Relaxed crystal structures

Sr3Bi2Mn2O9 (Fmm2), relaxed in r2SCAN:
{"group": "Fmm2", "cell": {"a": 5.312, "b": 32.375, "c": 5.373}, "sites": [["Sr", "4a", 0, 0, 0.5], ["Sr", "8c", 0, 0.1176, 0.5006], ["Mn", "8c", 0, 0.0593, 0], ["Bi", "8c", 0, 0.2009, -0.0303], ["O", "4a", 0, 0, 0], ["O", "16e", 0.2502, 0.0642, 0.2498], ["O", "8c", 0, 0.1371, 1.004], ["O", "8c", 0, 0.1981, 0.5669]]}

Sr4MnO5 (R-3m), relaxed in r2SCAN:
{"group": "R-3m", "cell": {"a": 3.558, "c": 85.929}, "sites": [["Sr", "6c", 0, 0, 0.0433], ["Sr", "6c", 0, 0, 0.7452], ["Sr", "6c", 0, 0, 0.4471], ["Sr", "6c", 0, 0, 0.149], ["Mn", "6c", 0, 0, 0.3459], ["O", "3a", 0, 0, 0], ["O", "6c", 0, 0, 0.6928], ["O", "6c", 0, 0, 0.3943], ["O", "6c", 0, 0, 0.0962], ["O", "6c", 0, 0, 0.7981], ["O", "3b", 0, 0, 0.5]]}

Sr4MnBi3O (P4/nmm), relaxed in r2SCAN:
{"group": "P4/nmm", "origin": 1, "cell": {"a": 4.899, "c": 23.234}, "sites": [["Mn", "2a", 0, 0, 0], ["Bi", "2c", 0, 0.5, 0.063], ["Bi", "2c", 0, 0.5, 0.2041], ["Bi", "2c", 0, 0.5, 0.4153], ["Sr", "2c", 0, 0.5, 0.8533], ["Sr", "4f", 0, 0, 0.3101], ["Sr", "2c", 0, 0.5, 0.5649], ["O", "2c", 0, 0.5, 0.6742]]}

Sr3MnBi2O (P4/nmm), relaxed in r2SCAN:
{"group": "P4/nmm", "origin": 1, "cell": {"a": 4.974, "c": 16.774}, "sites": [["Mn", "2a", 0, 0, 0], ["Bi", "2c", 0, 0.5, 0.089], ["Bi", "2c", 0, 0.5, 0.3821], ["Sr", "4f", 0, 0, 0.2409], ["Sr", "2c", 0, 0.5, 0.5881], ["O", "2c", 0, 0.5, 0.7386]]}

Sr5MnBi3O (P4/nmm), relaxed in r2SCAN:
{"group": "P4/nmm", "origin": 1, "cell": {"a": 4.972, "c": 25.032}, "sites": [["Mn", "2a", 0, 0, 0], ["Bi", "2c", 0, 0.5, 0.0646], ["Bi", "2c", 0, 0.5, 0.7751], ["Bi", "2c", 0, 0.5, 0.579], ["Sr", "2c", 0, 0.5, 0.9103], ["Sr", "2c", 0, 0.5, 0.2052], ["Sr", "4f", 0, 0, 0.3221], ["Sr", "2c", 0, 0.5, 0.4428], ["O", "2c", 0, 0.5, 0.3192]]}

Sr9Mn2Bi6O2 (P4mm), relaxed in r2SCAN:
{"group": "P4mm", "cell": {"a": 4.936, "c": 25.109}, "sites": [["Mn", "2c", 0.5, 0, 0], ["Bi", "1a", 0, 0, 0.0654], ["Sr", "1b", 0.5, 0.5, 0.1078], ["Sr", "1a", 0, 0, 0.2469], ["Bi", "1b", 0.5, 0.5, 0.2327], ["Sr", "1b", 0.5, 0.5, 0.3635], ["Bi", "1a", 0, 0, 0.3896], ["Sr", "2c", 0.5, 0, 0.4895], ["O", "1b", 0.5, 0.5, 0.4996], ["Bi", "1a", 0, 0, 0.5876], ["Sr", "1b", 0.5, 0.5, 0.6038], ["Sr", "1a", 0, 0, 0.7226], ["Bi", "1b", 0.5, 0.5, 0.7446], ["Sr", "2c", 0.5, 0, 0.8377], ["O", "1a", 0, 0, 0.8257], ["Bi", "1b", 0.5, 0.5, 0.9414]]}
